Relaxed structures: KCdBiCl6

Films of KCdBiCl6 with (11-20) faces were cut to different thicknesses. Each has the bulk's composition, and bare surfaces. The in-plane lattice was held at the bulk's, and all atoms relaxed.

The (11-20) surface of KCdBiCl6 (P312), 3.5 Å film, relaxed in r2SCAN:
9
Lattice="12.0583 0 0 0 6.757 0 0 0 15.6493" pbc="T T F"
Cl 11.92 4.289 6.265
Cl 8.693 1.688 6.695
Cl 3.45 1.638 6.885
K 6.398 0 7.825
Bi 1.818 3.378 7.825
Cd 9.979 3.378 7.825
Cl 3.45 5.119 8.764
Cl 8.693 5.069 8.954
Cl 11.92 2.468 9.385

The (11-20) surface of KCdBiCl6 (P312), 3.5 Å film, relaxed in PBEsol:
9
Lattice="11.9671 0 0 0 6.7695 0 0 0 15.6493" pbc="T T F"
Cl 11.814 4.245 6.246
Cl 8.637 1.69 6.711
Cl 3.413 1.624 6.931
K 6.395 0 7.825
Bi 1.795 3.385 7.825
Cd 9.902 3.385 7.825
Cl 3.413 5.145 8.718
Cl 8.637 5.079 8.938
Cl 11.814 2.524 9.404

The (11-20) surface of KCdBiCl6 (P312), 3.5 Å film, relaxed in HSE06:
9
Lattice="12.1063 0 0 0 6.9011 0 0 0 15.6493" pbc="T T F"
Cl 11.968 4.319 6.247
Cl 8.731 1.747 6.715
Cl 3.436 1.697 6.924
K 6.482 0 7.825
Bi 1.817 3.451 7.825
Cd 10.016 3.451 7.825
Cl 3.436 5.204 8.725
Cl 8.731 5.154 8.934
Cl 11.968 2.582 9.402

The (11-20) surface of KCdBiCl6 (P312), 6.9 Å film, relaxed in r2SCAN:
18
Lattice="12.0583 0 0 0 6.757 0 0 0 19.1041" pbc="T T F"
Cl 8.464 1.342 6.545
Cl 4.016 1.774 7.095
Cl 0.329 1.084 7.403
Bi 1.994 3.12 7.785
Cd 10.093 2.382 7.936
Cl 11.477 4.444 8.119
K 6.389 0.379 8.624
Cl 3.545 5.253 8.803
Cl 7.956 4.29 8.9
Cl 1.927 2.467 10.204
Cl 9.574 1.504 10.301
K 0.36 6.378 10.48
Cl 5.448 2.313 10.985
Cd 4.064 4.375 11.168
Bi 8.023 3.637 11.319
Cl 6.358 5.673 11.701
Cl 10.045 4.983 12.01
Cl 2.435 5.415 12.559

The (11-20) surface of KCdBiCl6 (P312), 6.9 Å film, relaxed in PBEsol:
18
Lattice="11.9671 0 0 0 6.7695 0 0 0 19.1041" pbc="T T F"
Cl 3.781 1.341 6.715
Cl 8.244 1.662 6.809
Cl 0.114 1.038 7.426
Bi 2.009 2.861 7.69
Cd 10.011 2.556 8.102
Cl 11.622 4.442 8.143
K 6.105 0.374 8.55
Cl 3.78 4.855 8.56
Cl 8.185 4.702 9.046
Cl 2.202 2.068 10.058
Cl 9.763 1.915 10.544
K 0.121 6.395 10.554
Cl 5.638 2.327 10.961
Cd 4.027 4.214 11.002
Bi 7.993 3.908 11.414
Cl 6.098 5.732 11.678
Cl 2.26 5.107 12.295
Cl 9.765 5.428 12.389

The (11-20) surface of KCdBiCl6 (P312), 10.4 Å film, relaxed in r2SCAN:
27
Lattice="12.0583 0 0 0 6.757 0 0 0 22.5588" pbc="T T F"
Cl 8.488 2.416 6.214
Cl 3.792 1.593 6.788
Cl 0.054 1.611 7.027
K 6.614 0.452 7.657
Bi 2.028 3.144 7.793
Cd 10.052 3.147 7.888
Cl 11.854 4.722 8.703
Cl 8.205 4.846 9.019
Cl 3.786 4.821 9.184
Cl 9.633 1.65 9.979
Cl 2.066 1.903 10.017
Cl 5.916 1.81 10.366
K 11.888 0 11.279
Cd 4.024 3.378 11.279
Bi 7.928 3.378 11.279
Cl 5.916 4.947 12.193
Cl 2.066 4.854 12.542
Cl 9.633 5.107 12.58
Cl 3.786 1.936 13.375
Cl 8.205 1.911 13.54
Cl 11.854 2.035 13.855
Cd 10.052 3.61 14.671
Bi 2.028 3.613 14.766
K 6.614 6.305 14.902
Cl 0.054 5.146 15.532
Cl 3.792 5.164 15.771
Cl 8.488 4.341 16.345

The (11-20) surface of KCdBiCl6 (P312), 10.4 Å film, relaxed in PBEsol:
27
Lattice="11.9671 0 0 0 6.7695 0 0 0 22.5588" pbc="T T F"
Cl 8.43 2.475 6.227
Cl 3.791 1.615 6.825
Cl 0.036 1.618 7.059
K 6.629 0.527 7.696
Bi 2.01 3.142 7.829
Cd 9.982 3.169 7.904
Cl 11.772 4.738 8.682
Cl 8.163 4.864 9.041
Cl 3.732 4.817 9.207
Cl 9.535 1.657 9.96
Cl 2.034 1.906 10.052
Cl 5.859 1.82 10.388
K 11.756 0 11.279
Cd 3.978 3.385 11.279
Bi 7.863 3.385 11.279
Cl 5.859 4.95 12.171
Cl 2.034 4.863 12.507
Cl 9.535 5.112 12.599
Cl 3.732 1.953 13.352
Cl 8.163 1.905 13.518
Cl 11.772 2.031 13.876
Bi 2.01 3.628 14.73
Cd 9.982 3.601 14.655
K 6.629 6.242 14.862
Cl 0.036 5.152 15.5
Cl 3.791 5.154 15.734
Cl 8.43 4.295 16.332

The (11-20) surface of KCdBiCl6 (P312), 10.4 Å film, relaxed in HSE06:
27
Lattice="12.1063 0 0 0 6.9011 0 0 0 22.5588" pbc="T T F"
Cl 8.528 2.406 6.208
Cl 3.802 1.64 6.745
Cl 0.079 1.648 6.97
K 6.641 0.465 7.677
Bi 2.027 3.155 7.761
Cd 10.086 3.2 7.85
Cl 11.888 4.783 8.584
Cl 8.222 4.901 9.006
Cl 3.763 4.852 9.197
Cl 9.703 1.74 9.98
Cl 2.06 1.933 9.977
Cl 5.972 1.887 10.383
K 11.918 0 11.279
Cd 4.049 3.451 11.279
Bi 7.979 3.451 11.279
Cl 5.972 5.014 12.176
Cl 2.06 4.969 12.582
Cl 9.703 5.161 12.578
Cl 3.763 2.049 13.362
Cl 8.222 2.001 13.552
Cl 11.888 2.119 13.975
Cd 10.086 3.701 14.709
Bi 2.027 3.747 14.798
K 6.641 6.436 14.882
Cl 0.079 5.253 15.589
Cl 3.802 5.261 15.814
Cl 8.528 4.495 16.351

The (11-20) surface of KCdBiCl6 (P312), 13.8 Å film, relaxed in r2SCAN:
36
Lattice="12.0583 0 0 0 6.757 0 0 0 26.0136" pbc="T T F"
Cl 3.718 1.469 6.625
Cl 8.251 2.416 6.609
Cl 12.052 1.614 7.01
Bi 2.047 3.099 7.656
K 6.362 0.228 7.824
Cd 10.06 3.165 7.994
Cl 11.916 4.815 8.419
Cl 3.911 4.843 8.92
Cl 8.445 5.082 9.316
Cl 2.109 1.972 9.92
Cl 9.866 1.905 10.246
Cl 5.986 2.025 10.33
K 11.908 6.524 11.066
Cd 4.06 3.597 11.163
Bi 8.002 3.519 11.436
Cl 5.936 5.064 12.303
Cl 2.152 4.898 12.353
Cl 9.831 4.916 12.861
Cl 3.802 1.841 13.153
Cl 11.965 1.693 13.71
Cl 8.181 1.859 13.661
Bi 1.973 3.238 14.577
K 5.879 0.233 14.948
Cd 10.089 3.16 14.851
Cl 12.015 4.732 15.684
Cl 3.836 4.852 15.768
Cl 8.139 4.785 16.094
Cl 2.416 1.675 16.698
Cl 9.941 1.914 17.093
Cl 5.887 1.942 17.595
Cd 4.031 3.591 18.019
K 0.333 6.529 18.19
Bi 8.076 3.658 18.358
Cl 6.023 5.143 19.004
Cl 2.222 4.341 19.405
Cl 9.747 5.288 19.388

The (11-20) surface of KCdBiCl6 (P312), 13.8 Å film, relaxed in PBEsol:
36
Lattice="11.9671 0 0 0 6.7695 0 0 0 26.0136" pbc="T T F"
Cl 8.206 2.457 6.639
Cl 3.718 1.515 6.657
Cl 11.953 1.619 7.082
Bi 2.034 3.113 7.715
K 6.355 0.308 7.866
Cd 9.996 3.179 8.034
Cl 11.83 4.835 8.416
Cl 3.861 4.846 8.96
Cl 8.4 5.1 9.332
Cl 2.101 1.982 9.973
Cl 9.797 1.935 10.272
Cl 5.929 2.043 10.368
K 11.793 6.516 11.072
Cd 4.016 3.606 11.184
Bi 7.934 3.543 11.444
Cl 5.869 5.067 12.307
Cl 2.123 4.89 12.372
Cl 9.739 4.934 12.878
Cl 3.755 1.836 13.135
Cl 8.107 1.879 13.641
Cl 11.852 1.702 13.706
Bi 1.951 3.226 14.569
Cd 9.999 3.164 14.829
K 5.809 0.254 14.941
Cl 11.913 4.727 15.646
Cl 3.813 4.834 15.741
Cl 8.085 4.787 16.041
Cl 2.416 1.669 16.682
Cl 9.844 1.924 17.053
Cl 5.847 1.935 17.598
Cd 4.013 3.59 17.979
K 0.371 6.461 18.148
Bi 8.018 3.657 18.299
Cl 5.97 5.151 18.932
Cl 2.223 4.312 19.374
Cl 9.701 5.254 19.356

The (11-20) surface of KCdBiCl6 (P312), 13.8 Å film, relaxed in HSE06:
36
Lattice="12.1063 0 0 0 6.9011 0 0 0 26.0136" pbc="T T F"
Cl 3.733 1.564 6.561
Cl 8.314 2.436 6.569
Cl 0.034 1.659 6.949
Bi 2.057 3.15 7.615
K 6.385 0.3 7.843
Cd 10.115 3.185 7.953
Cl 11.926 4.863 8.358
Cl 3.929 4.886 8.883
Cl 8.429 5.126 9.315
Cl 2.127 2.016 9.855
Cl 9.9 1.96 10.221
Cl 6.002 2.096 10.357
K 11.935 6.635 11.04
Cd 4.083 3.696 11.148
Bi 8.039 3.587 11.429
Cl 2.159 4.958 12.321
Cl 5.988 5.128 12.289
Cl 9.855 4.971 12.853
Cl 3.802 1.93 13.16
Cl 12.041 1.773 13.724
Cl 8.212 1.943 13.692
Bi 1.986 3.314 14.585
Cd 10.136 3.205 14.866
K 5.882 0.266 14.973
Cl 12.055 4.805 15.656
Cl 3.847 4.941 15.793
Cl 8.18 4.885 16.158
Cl 2.376 1.775 16.698
Cl 9.983 2.015 17.131
Cl 5.873 2.038 17.656
Cd 4.062 3.716 18.061
K 0.332 6.601 18.17
Bi 8.11 3.751 18.399
Cl 6.087 5.242 19.065
Cl 2.261 4.465 19.444
Cl 9.786 5.337 19.452
